Relaxed structures: amorphous SiO2/HfO2 with an oxide layer of 50% Ce and 50% Yb

Each slab has the added oxide between SiO2 below and HfO2 above. Learned potentials melted, quenched and relaxed it. DFT then relaxed only its middle, for up to 12 steps.

A slab (Ce4Hf24O110Si24Yb4), relaxed in r2SCAN:
166
Lattice="10.5 0 0 0 10.5 0 0 0 29" pbc="T T F"
O 7.592 0.254 5.073
O 5.003 0.852 5.063
O 8.409 8.034 5.078
O 2.281 0.068 5.349
O 10.147 10.115 5.299
O 7.334 5.437 5.45
O 4.732 4.597 5.513
O 6.743 2.852 5.618
Si 8.635 9.6 5.6
Si 6.46 1.243 5.733
O 3.147 2.494 5.816
O 2.041 4.934 5.786
Si 3.574 0.929 5.861
O 9.927 5.965 5.883
Si 8.407 6.592 5.908
Si 6.264 4.363 6.068
Si 3.355 4.049 6.201
Si 0.918 10.482 6.247
Si 0.693 5.272 6.654
O 0.814 1.424 6.97
O 8.428 9.501 7.209
O 3.861 0.274 7.337
O 6.341 0.931 7.325
O 0.218 3.897 7.319
O 7.872 6.981 7.4
O 5.873 8.886 7.516
O 0.94 9.397 7.451
O 6.105 4.55 7.7
O 3.555 4.084 7.827
O 1.153 6.205 7.882
Si 7.405 8.448 7.905
Si 5.293 10.36 7.978
Si 0.314 2.493 8.06
O 9.287 2.164 8.453
Si 4.897 4.13 8.74
O 2.848 7.964 8.706
Si 1.752 9.198 8.818
O 1.471 2.517 9.194
Si 1.663 6.913 9.199
O 7.543 8.45 9.52
O 5.43 2.9 9.616
O 5.215 10.466 9.572
O 0.698 8.165 9.736
O 2.028 10.352 9.825
O 4.401 5.17 9.904
Si 9.193 1.903 10.132
O 1.931 5.916 10.394
O 9.679 0.446 10.592
O 7.711 2.226 10.634
Si 1.279 2.703 10.787
O 10.182 3.056 10.859
Si 6.275 2.788 11.004
Si 3.203 5.134 11.018
Si 7.307 8.259 11.089
Si 5.216 0.005 11.177
O 2.538 3.632 11.317
Yb 0.753 9.876 11.42
O 6.457 6.902 11.478
O 1.488 1.406 11.732
O 5.456 1.543 11.729
O 6.383 9.475 11.688
O 6.41 4.178 11.857
O 8.716 8.223 11.907
O 3.888 10.01 11.945
O 3.71 5.719 12.388
Si 6.67 5.651 12.572
O 2.189 8.161 12.947
O 8.199 5.928 13.096
Ce 3.071 1.375 13.278
Si 8.741 7.451 13.393
Ce 4.424 8.199 13.521
O 10.31 7.35 13.726
O 5.726 5.907 13.844
O 1.441 0.145 14.061
Si 1.385 7.336 14.09
O 4.948 2.652 14.269
Yb 3.992 4.689 14.302
O 7.862 8.355 14.396
O 4.514 0.088 14.481
O 2.032 5.902 14.481
O 2.412 3.001 14.579
Si 5.188 1.378 15.276
O 4.28 7.768 15.353
O 1.509 8.094 15.563
O 6.691 1.014 15.667
Ce 0.837 10.162 16.044
Ce 7.795 9.761 16.232
O 9.395 0.721 16.405
O 3.707 4.732 16.481
O 4.193 1.651 16.563
Hf 2.372 3.049 16.576
Yb 2.103 6.26 16.648
O 9.571 8.632 16.654
O 1.102 1.659 17.142
O 0.958 4.42 17.149
O 5.963 10.158 18.157
O 5.877 6.475 18.317
O 0.69 6.745 18.299
Hf 9.849 1.259 18.435
O 5.886 3.119 18.353
O 8.988 3.141 18.39
O 3.306 6.589 18.393
O 8.674 6.551 18.428
O 0.609 9.959 18.355
O 3.342 10.158 18.404
O 3.285 3.073 18.463
O 8.572 10.064 18.508
Hf 4.704 1.313 18.608
Hf 4.743 4.833 18.64
Hf 9.952 4.966 18.582
Yb 4.695 8.351 18.602
Hf 9.877 8.313 18.726
O 0.887 1.514 19.823
Hf 7.358 3.099 19.86
O 0.912 4.759 19.946
Hf 7.242 6.567 19.896
Hf 2.037 10.117 19.888
Hf 2.09 3.096 20.044
Hf 2.037 6.68 19.956
Hf 7.2 10.109 19.959
O 6.147 1.353 20.099
O 6.183 8.35 20.091
O 6.18 4.806 20.154
O 0.886 8.364 20.189
O 8.685 1.363 20.302
O 8.707 4.836 20.337
O 3.469 4.867 20.346
O 3.434 1.355 20.367
O 3.381 8.345 20.359
O 8.672 8.315 20.385
O 2.285 3.102 22.012
O 7.534 3.106 22.023
O 2.283 6.606 22.016
O 7.53 6.608 22.029
O 2.281 10.097 22.012
O 7.528 10.101 22.025
O 4.814 3.101 22.213
O 10.061 3.103 22.217
O 4.813 6.602 22.21
O 10.059 6.603 22.217
O 4.81 10.099 22.218
O 10.057 10.099 22.221
Hf 3.701 1.35 22.495
Hf 8.949 1.351 22.507
Hf 3.699 4.851 22.495
Hf 8.947 4.852 22.51
Hf 3.696 8.35 22.498
Hf 8.943 8.351 22.511
Hf 1.039 3.099 23.6
Hf 6.284 3.1 23.607
Hf 1.034 6.6 23.603
Hf 6.278 6.601 23.61
Hf 1.037 10.097 23.602
Hf 6.282 10.099 23.61
O 2.332 1.348 23.966
O 5.137 1.352 24.029
O 7.579 1.353 23.978
O 10.392 1.351 24.029
O 2.332 4.847 23.969
O 7.578 4.848 23.984
O 5.135 4.853 24.026
O 10.391 4.853 24.031
O 5.135 8.347 24.029
O 10.39 8.348 24.034
O 2.332 8.353 23.976
O 7.578 8.355 23.99

A slab (Ce4Hf24O110Si24Yb4), relaxed in r2SCAN:
166
Lattice="10.5 0 0 0 10.5 0 0 0 29" pbc="T T F"
O 1.678 7.81 5.057
O 2.26 10.498 5.29
O 1.025 2.388 5.499
O 9.948 6.637 5.522
O 1.518 5.007 5.555
O 4.038 8.484 5.709
O 7.526 5.428 5.828
Si 1.042 6.544 5.838
Si 2.509 8.99 5.815
Si 2.102 1.363 6.165
O 3.497 2.172 6.155
O 5.747 3.474 6.229
O 9.637 4.157 6.248
O 5.216 6.1 6.189
O 5.687 0.768 6.315
Si 0.705 3.779 6.274
Si 9.001 5.64 6.376
Si 6.244 4.941 6.675
Si 4.938 7.596 6.717
Si 4.978 2.168 6.769
O 6.199 8.6 6.989
O 1.365 6.654 7.437
O 2.074 9.091 7.367
Si 6.011 10.142 7.456
O 1.629 1.094 7.713
O 0.963 3.523 7.877
O 8.922 6.267 7.868
O 7.383 0.137 8.124
O 4.189 7.248 8.085
O 9.574 1.588 8.173
O 6.573 4.87 8.282
O 4.911 2.234 8.412
Si 1.471 7.997 8.363
Si 0.591 2.062 8.517
O 4.709 10.22 8.482
O 10.448 8.305 8.79
Si 8.236 1.189 8.992
Si 6.044 3.395 9.039
O 7.398 2.566 9.097
Si 9.35 7.097 9.178
Si 3.766 7.231 9.621
O 2.23 7.685 9.722
O 8.056 7.897 9.725
O 0.934 2.252 10.101
Si 4.904 9.936 10.132
O 3.949 5.808 10.271
O 9.786 5.939 10.269
O 8.677 0.93 10.502
O 5.582 3.813 10.516
O 4.504 8.352 10.509
O 6.482 9.818 10.672
O 4.053 0.454 10.972
Si 7.447 8.526 11.079
O 3.088 3.547 11.224
Si 4.324 4.555 11.215
Si 1.58 2.981 11.433
O 8.849 3.525 11.528
Si 9.746 4.947 11.575
Si 8.534 1.931 11.785
O 0.73 4.339 11.807
O 6.644 7.425 11.933
O 8.696 9.057 12.005
O 0.931 9.78 11.979
O 7.092 1.872 12.457
O 1.639 1.918 12.635
O 4.806 5.203 12.627
Si 9.978 9.908 12.593
Yb 2.824 0.081 12.675
O 9.542 1.05 12.752
O 9.079 5.819 12.781
Hf 4.872 7.458 13.046
O 4.847 9.433 13.073
Hf 5.904 0.575 13.412
O 4.361 1.688 13.591
Ce 7.031 5.095 13.747
O 3.084 7.574 13.949
O 10.012 9.447 14.152
O 6.003 6.803 14.441
Yb 9.4 7.408 14.405
Ce 0.404 1.406 14.749
O 0.713 6.42 14.665
O 2.528 10.455 14.849
Yb 3.994 3.239 14.953
O 9.817 3.346 15.047
O 6.248 3.626 14.984
O 6.788 10.469 15.016
O 2.946 5.203 15.113
Si 2.312 6.714 15.063
O 1.926 2.806 15.248
O 8.325 5.732 15.444
O 9.096 1.085 15.919
Yb 0.911 4.528 15.865
O 8.391 8.214 16.308
Si 2.9 0.377 16.361
O 4.105 1.538 16.411
Ce 8.117 3.046 16.452
O 2.033 7.17 16.624
Hf 7.836 10.175 16.667
O 1.392 0.85 16.831
O 6.901 1.547 17.358
Hf 8.262 6.497 17.441
O 10.011 5.233 17.634
O 3.465 9.918 17.576
O 7.182 4.688 17.671
O 2.05 4.654 17.805
O 6.27 9.768 17.965
Hf 5.067 1.091 18.223
O 9.708 10.353 18.161
O 9.611 2.662 18.251
Hf 1.123 6.527 18.297
Hf 0.637 1.31 18.605
O 9.707 7.421 18.594
O 2.917 1.642 18.814
O 6.9 6.973 18.881
O 5.307 2.966 19.02
O 1.488 8.133 19.378
Ce 3.014 3.649 19.484
Hf 6.331 4.667 19.502
Hf 10.008 4.127 19.59
Hf 9.949 9.097 19.639
Hf 3.065 9.341 19.552
O 4.41 8.018 19.683
Hf 6.272 8.725 19.656
O 4.777 0.072 20.034
O 0.943 2.781 19.971
O 4.579 5.274 20.122
O 1.026 5.418 20.067
O 8.09 9.702 20.124
O 1.049 10.476 20.081
O 8.232 4.95 20.151
O 2.887 9.253 21.74
O 6.384 9.256 21.741
O 9.887 9.259 21.739
O 2.885 4.003 21.752
O 6.387 4.003 21.753
O 9.887 4.005 21.755
O 2.886 1.28 21.935
O 6.386 1.28 21.939
O 9.886 1.284 21.936
O 2.887 6.527 21.946
O 6.387 6.528 21.945
O 9.887 6.53 21.935
Hf 1.135 0.165 22.222
Hf 4.635 0.164 22.221
Hf 8.136 0.166 22.221
Hf 1.136 5.413 22.235
Hf 4.636 5.413 22.236
Hf 8.137 5.412 22.237
Hf 2.886 2.745 23.331
Hf 6.386 2.745 23.333
Hf 9.887 2.746 23.335
Hf 2.887 8.002 23.328
Hf 6.388 8.002 23.327
Hf 9.887 8 23.322
O 1.137 4.039 23.707
O 4.635 4.039 23.706
O 8.135 4.038 23.709
O 1.135 9.291 23.693
O 4.634 9.293 23.694
O 8.133 9.292 23.69
O 1.136 1.596 23.753
O 4.635 1.597 23.751
O 8.136 1.597 23.755
O 1.132 6.851 23.757
O 4.637 6.852 23.76
O 8.14 6.853 23.757

A slab (Ce4Hf24O110Si24Yb4), relaxed in r2SCAN:
166
Lattice="10.5 0 0 0 10.5 0 0 0 29" pbc="T T F"
O 0.426 2.668 5.006
O 3.056 2.138 5.128
O 5.72 2.302 5.071
O 8.345 2.953 5.158
O 6.562 4.777 5.637
Si 6.883 3.196 5.766
Si 4.426 1.811 5.919
Si 9.728 3.36 5.867
Si 1.737 2.535 5.962
O 10.031 4.957 5.992
O 4.343 6.039 5.961
O 3.531 8.483 6.039
O 1.696 6.511 6.14
O 4.562 0.267 6.295
Si 3.181 6.99 6.541
O 1.871 3.975 6.73
Si 5.746 5.693 6.686
Si 0.891 5.282 6.832
O 1.403 1.349 7.038
O 6.633 6.939 7.173
Si 4.098 9.515 7.162
O 4.299 2.592 7.342
O 6.863 2.815 7.361
O 9.836 2.84 7.421
O 9.449 0.381 7.896
Si 0.095 1.511 7.993
O 5.412 4.876 8.047
O 5.341 8.984 8.051
Si 5.512 3.273 8.161
O 3.284 7.019 8.176
O 7.892 8.933 8.223
O 2.936 9.624 8.314
O 0.522 5.616 8.37
Si 6.588 8.017 8.378
Si 8.499 10.174 9.002
Si 2.833 8.25 9.215
O 7.211 0.585 9.431
O 0.525 1.699 9.516
O 5.854 2.812 9.684
O 1.295 8.399 9.666
O 6.326 7.385 9.84
Si 0.401 5.649 9.976
O 4.316 1.007 10.176
Si 5.966 1.27 10.246
O 9.412 9.559 10.211
O 9.862 6.858 10.39
O 10.439 4.154 10.467
O 3.831 8.156 10.553
Si 10.463 8.369 10.595
O 1.78 5.929 10.72
Si 0.594 2.709 10.759
O 2.235 2.825 11.048
Si 5.194 7.243 10.996
Si 3.313 1.575 11.341
O 4.716 5.785 11.379
O 6.281 0.698 11.734
O 2.516 0.317 11.912
O 10.268 2.036 11.959
O 0.479 8.679 12.115
Yb 2.929 5.185 12.207
O 5.788 7.931 12.375
O 4.267 2.276 12.492
O 7.663 2.675 12.825
O 8.39 8.286 12.886
Si 9.159 2.117 13.138
Ce 2.728 9.036 13.051
Si 7.014 7.68 13.451
O 8.982 0.569 13.674
Hf 9.866 9.257 13.746
Ce 6.102 0.974 13.78
O 2.489 6.671 13.763
O 2.608 3.842 13.852
Si 3.98 3.065 13.967
O 7.258 6.182 13.954
O 9.642 3.19 14.247
O 5.362 3.83 14.206
O 4.316 9.522 14.245
O 1.22 9.75 14.425
Yb 7.445 4.152 14.459
O 6.749 8.582 14.841
O 4.003 1.79 14.962
O 0.201 7.358 14.967
Si 1.703 6.7 15.212
O 7.1 1.859 15.323
O 9.432 9.378 15.813
Yb 0.145 3.754 16
O 8.893 5.11 15.973
O 2.509 7.908 16.044
O 1.66 5.38 16.163
Ce 4.945 8.401 16.214
Ce 8.548 7.094 16.423
Yb 8.23 0.548 16.534
Hf 0.909 9.191 16.485
O 5.116 0.077 16.712
O 1.986 0.411 16.719
O 9.92 1.782 16.802
O 6.32 6.311 16.796
Hf 3.533 1.578 16.891
O 1.867 2.894 17.462
O 0.048 7.678 17.657
O 4.582 3.293 17.858
O 7.168 8.818 17.901
O 7.674 3.889 18.205
O 10.44 4.534 18.162
O 4.308 8.644 18.242
O 7.236 1.025 18.26
Hf 5.74 5.063 18.299
O 3.848 5.848 18.255
Hf 0.537 1.435 18.363
Hf 2.077 4.874 18.382
O 0.545 9.96 18.451
O 3.744 0.937 18.831
Si 8.967 4.746 18.821
O 8.469 6.305 18.773
Hf 5.612 10.409 18.762
O 9.508 1.629 19.521
O 1.826 6.566 19.492
Hf 0.565 8.239 19.599
O 5.79 6.569 19.667
Hf 3.793 7.439 19.733
Hf 7.424 7.859 19.714
Hf 7.66 2.365 19.759
Hf 4.276 2.606 19.828
O 2.555 3.795 20.011
O 5.831 3.902 20.137
O 5.853 1.343 20.2
O 9.206 8.762 20.197
O 2.38 8.929 20.214
O 8.992 4.081 20.274
O 5.869 9.085 20.259
O 0.548 7.865 21.846
O 4.05 7.866 21.847
O 7.554 7.861 21.849
O 0.549 2.614 21.857
O 4.051 2.614 21.854
O 7.559 2.612 21.858
O 0.547 5.139 22.049
O 7.551 5.138 22.05
O 0.548 10.392 22.041
O 4.053 10.392 22.043
O 7.552 10.389 22.038
O 4.048 5.138 22.05
Hf 2.296 4.024 22.34
Hf 5.799 4.026 22.341
Hf 9.299 4.021 22.344
Hf 2.299 9.278 22.327
Hf 5.801 9.275 22.331
Hf 9.3 9.271 22.327
Hf 0.549 1.357 23.437
Hf 4.052 1.361 23.436
Hf 7.552 1.354 23.436
Hf 0.547 6.613 23.433
Hf 4.047 6.614 23.433
Hf 7.55 6.611 23.436
O 9.3 2.649 23.819
O 2.301 2.651 23.811
O 5.799 2.652 23.811
O 2.296 7.905 23.799
O 5.795 7.906 23.805
O 9.299 7.904 23.805
O 2.299 0.21 23.856
O 5.804 0.21 23.859
O 9.298 0.205 23.857
O 2.296 5.464 23.864
O 5.799 5.466 23.863
O 9.297 5.462 23.866

A slab (Ce4Hf24O110Si24Yb4), relaxed in r2SCAN:
166
Lattice="10.5 0 0 0 10.5 0 0 0 29" pbc="T T F"
O 8.34 2.939 5.03
O 9.342 5.638 5.27
O 2.795 9.296 5.46
O 4.373 0.968 5.618
O 0.444 3.66 5.628
O 0.24 7.899 5.594
Si 9.357 4.074 5.716
O 2.63 5.498 5.735
O 7.881 7.636 5.991
O 5.598 9.187 6.04
Si 9.432 7.019 6.137
O 2.979 3.093 6.235
O 5.832 3.13 6.159
Si 4.148 9.952 6.166
O 5.072 6.774 6.328
Si 1.552 8.604 6.333
Si 7.42 2.819 6.439
Si 1.805 4.212 6.36
Si 4.413 2.364 6.467
Si 6.339 7.835 6.605
Si 3.541 6.37 6.783
O 8.438 3.956 7.114
O 2.469 7.542 7.198
O 0.802 9.751 7.197
O 7.462 1.465 7.372
O 9.897 6.681 7.677
O 1.189 4.68 7.817
O 3.784 10.035 7.758
O 4.423 2.023 8.055
O 3.766 5.393 8.058
O 6.7 7.83 8.182
Si 0.62 0.262 8.436
O 9.77 1.144 8.422
O 1.883 1.278 8.436
Si 3.447 0.871 8.62
Si 0.252 5.694 8.678
Si 8.202 1.289 8.826
O 7.609 10.315 9.188
Si 3.274 5.98 9.5
O 1.648 6.347 9.515
Si 6.122 7.28 9.62
O 4.491 7.112 9.687
O 9.672 5.278 9.809
O 0.678 9.996 9.913
O 7.024 5.973 10.017
O 3.67 0.44 10.146
O 7.775 2.218 10.079
O 3.61 4.833 10.556
O 6.527 8.421 10.705
Si 7.407 9.745 10.673
O 5.408 2.815 10.807
Si 8.43 5.659 10.827
Si 6.7 2.001 11.309
O 8.898 9.683 11.289
Si 10.332 10.444 11.279
O 10.189 1.515 11.42
Si 4.269 3.74 11.494
O 6.545 0.347 11.559
O 8.764 6.984 11.723
Yb 2.837 9.902 11.696
O 8.166 4.399 11.821
O 3.043 2.77 11.918
O 3.797 8.152 12.254
O 0.734 9.811 12.492
O 0.321 5.008 12.738
Yb 10.026 3.128 12.761
O 5.064 4.449 12.764
O 7.005 2.306 12.876
O 2.908 5.665 13.341
Si 8.521 7.351 13.31
O 3.197 0.62 13.444
Si 2.743 2.191 13.401
Si 3.6 7.212 13.521
Hf 7.069 4.346 13.622
O 8.011 8.85 13.692
O 1.22 2.34 13.897
O 7.637 6.176 13.925
O 10.016 7.421 14.042
Yb 6.8 0.16 14.098
Hf 1.004 6.026 14.16
O 4.853 6.57 14.314
O 3.569 3.232 14.361
Si 4.25 4.88 14.355
O 2.383 7.882 14.43
Yb 10.195 9.544 14.416
O 8.69 3.554 14.518
O 8.871 0.68 14.558
O 5.109 9.739 15.143
O 5.732 4.381 15.164
O 0.719 4.793 15.613
Ce 3.168 9.849 15.668
O 3.429 5.125 15.845
O 6.754 1.563 15.932
Hf 8.692 2.167 15.886
Ce 2.035 3.27 16.239
O 3.341 1.375 16.34
O 0.816 9.358 16.262
O 0.142 1.83 16.375
Ce 5.209 5.276 17.257
Ce 5.332 1.56 17.704
O 8.789 2.879 17.819
O 3.893 3.483 17.849
O 9.457 7.343 17.89
O 3.966 9.943 17.934
O 4.026 7.061 17.957
O 6.505 10.129 17.978
O 9.179 10.466 17.982
O 6.654 6.828 18.141
Hf 0.073 8.924 18.131
O 6.389 3.803 18.286
Hf 10.408 1.67 18.361
O 1.423 2.879 18.483
Hf 5.472 8.485 18.528
O 1.103 0.203 18.955
O 1.713 8.349 19.17
O 1.727 5.23 19.392
Hf 8.264 7.027 19.414
Hf 7.856 3.317 19.532
O 6.709 1.578 19.59
Hf 2.913 3.601 19.589
Hf 2.841 6.763 19.597
Hf 2.858 10.215 19.593
Hf 7.857 10.377 19.551
O 3.754 1.574 19.913
O 6.881 8.603 19.936
O 8.769 5.128 19.952
O 9.394 8.753 20.031
O 9.259 1.699 20.078
O 4.204 5.167 20.072
O 4.143 8.61 20.116
O 2.843 3.393 21.696
O 8.095 3.393 21.686
O 2.845 6.892 21.697
O 8.096 6.892 21.686
O 2.843 10.395 21.697
O 8.094 10.394 21.687
O 0.122 3.39 21.887
O 5.369 3.388 21.891
O 0.123 6.89 21.884
O 5.37 6.888 21.89
O 0.121 10.388 21.888
O 5.369 10.389 21.891
Hf 4.256 1.639 22.183
Hf 9.508 1.639 22.171
Hf 4.256 5.138 22.183
Hf 9.508 5.139 22.171
Hf 4.258 8.638 22.182
Hf 9.509 8.639 22.171
Hf 1.591 3.388 23.279
Hf 6.845 3.388 23.273
Hf 1.591 6.888 23.278
Hf 6.845 6.888 23.272
Hf 1.591 10.388 23.279
Hf 6.845 10.387 23.273
O 8.138 1.641 23.643
O 8.138 5.141 23.642
O 8.137 8.64 23.641
O 0.445 1.639 23.699
O 2.886 1.642 23.656
O 5.699 1.638 23.704
O 0.444 5.14 23.701
O 2.885 5.139 23.654
O 5.698 5.138 23.704
O 0.444 8.637 23.701
O 2.886 8.641 23.653
O 5.698 8.637 23.704

A slab (Ce4Hf24O110Si24Yb4), relaxed in r2SCAN:
166
Lattice="10.5 0 0 0 10.5 0 0 0 29" pbc="T T F"
O 6.88 1.986 5.218
O 9.453 3.037 5.207
O 0.9 5.006 5.311
O 8.8 5.603 5.432
O 7.811 8.13 5.453
O 8.746 0.333 5.591
O 3.539 5.602 5.609
O 6.226 5.941 5.711
Si 8.409 1.913 5.794
Si 9.922 4.499 5.827
O 1.839 7.519 5.822
O 4.389 0.881 5.87
O 4.967 3.49 5.917
Si 5.539 1.998 6.141
Si 2.026 5.938 6.075
Si 7.684 6.596 6.054
O 10.185 8.838 6.14
O 2.057 10.131 6.122
Si 4.941 5.082 6.227
Si 8.664 9.329 6.201
Si 1.22 8.806 6.564
Si 3.386 0.126 6.912
O 8.416 2.32 7.365
O 10.035 4.465 7.456
O 3.985 9.291 7.597
O 5.978 1.661 7.686
O 1.813 5.718 7.676
O 7.998 6.759 7.669
O 8.048 9.364 7.721
O 4.933 5.23 7.831
O 3.024 1.074 8.155
O 1.264 8.725 8.186
O 1.68 3.224 8.254
Si 0.859 4.606 8.37
O 5.887 7.891 8.38
Si 7.259 2.281 8.48
Si 7.469 8.053 8.521
Si 4.512 8.521 8.899
Si 2.849 2.388 9.035
O 6.78 3.707 9.097
O 4.17 3.254 9.233
Si 5.289 4.412 9.167
O 7.745 1.237 9.635
O 3.744 7.346 9.631
Si 0.635 9.015 9.654
O 9.773 9.916 9.837
O 0.709 4.999 9.934
O 4.413 9.855 9.94
O 7.82 7.779 10.079
O 0.416 7.541 10.203
O 2.676 1.588 10.484
O 5.25 5.371 10.458
Si 8.586 0.25 10.616
O 1.784 9.686 10.551
Si 3.163 10.479 10.733
Si 1.118 6.279 10.906
Si 4.322 6.622 11.075
O 5.476 7.876 11.35
O 2.686 6.236 11.363
Si 7.064 8.214 11.479
O 7.555 9.796 11.493
O 9.313 1.218 11.683
O 3.672 3.594 12
O 3.465 0.092 12.326
O 0.342 6.238 12.311
O 0.77 2.804 12.615
O 8.953 3.748 12.727
Si 9.701 2.263 12.832
O 4.646 6.092 12.811
O 7.549 7.423 12.845
Ce 2.809 1.963 12.999
Si 4.259 4.567 13.144
Yb 7.445 5.181 13.413
O 5.679 3.773 13.56
Yb 0.279 4.759 13.599
O 9.642 1.647 14.314
O 3.044 4.344 14.253
O 9.149 6.02 14.551
O 5.011 1.354 14.915
Ce 8.665 8.224 14.943
O 6.664 9.456 14.866
O 2.104 2.021 15.149
O 10.438 9.194 15.086
O 7.775 4.096 15.302
O 5.579 5.362 15.413
O 3.442 8.76 15.429
Ce 4.994 7.297 15.494
Si 6.091 0.269 15.604
Hf 5.966 3.276 15.586
O 0.496 4.606 15.771
Yb 0.187 1.434 16.084
O 7.145 1.442 16.086
O 2.893 6.214 16.098
Ce 1.626 8.065 16.226
Hf 2.446 4.241 16.277
Hf 9.116 5.096 16.429
Yb 3.47 1.132 16.537
O 7.428 7.167 16.524
O 4.207 3.23 16.805
O 10.219 7.065 16.852
O 5.217 10.296 16.935
O 1.789 10.341 17.087
O 9.337 3.171 17.349
O 1.47 2.924 17.549
O 9.646 0.339 17.557
O 6.539 3.55 17.612
O 5.077 7.107 17.753
Hf 7.715 1.939 18.04
O 8.72 5.655 18.388
O 1.9 7.181 18.357
Hf 7.07 6.96 18.546
O 7.308 10.467 18.495
O 3.663 1.087 18.702
Hf 4.993 3.658 18.938
O 3.495 4.938 18.863
Hf 10.39 6.918 18.934
Hf 0.046 3.158 19.008
Hf 5.317 10.303 19.009
Hf 2.096 10.364 19.041
O 8.688 8.149 19.059
Hf 3.735 6.909 19.176
O 3.58 9.025 19.247
Hf 9.148 10.139 19.282
O 6.029 1.816 19.506
O 0.591 5.072 19.533
O 0.585 8.949 19.544
O 1.028 1.495 19.647
O 8.945 1.819 19.567
O 6.102 5.288 19.554
O 6.134 8.506 19.636
O 4.821 3.409 21.193
O 10.07 3.405 21.184
O 4.821 6.91 21.191
O 10.069 6.908 21.184
O 4.822 10.412 21.192
O 10.071 10.409 21.188
O 2.101 3.411 21.38
O 7.35 3.412 21.386
O 2.1 6.909 21.384
O 7.35 6.913 21.392
O 2.102 10.408 21.383
O 7.351 10.414 21.387
Hf 0.986 1.659 21.665
Hf 6.236 1.662 21.675
Hf 0.988 5.158 21.666
Hf 6.238 5.162 21.676
Hf 0.988 8.659 21.668
Hf 6.239 8.663 21.674
Hf 3.572 3.409 22.775
Hf 8.826 3.409 22.773
Hf 3.574 6.908 22.776
Hf 8.828 6.91 22.776
Hf 3.574 10.409 22.775
Hf 8.825 10.411 22.775
O 10.124 1.66 23.145
O 10.124 5.157 23.141
O 4.872 8.659 23.148
O 10.124 8.655 23.144
O 2.429 1.662 23.191
O 4.872 1.659 23.152
O 7.68 1.663 23.2
O 2.429 5.159 23.197
O 4.872 5.161 23.151
O 7.682 5.16 23.202
O 2.43 8.66 23.198
O 7.682 8.665 23.202
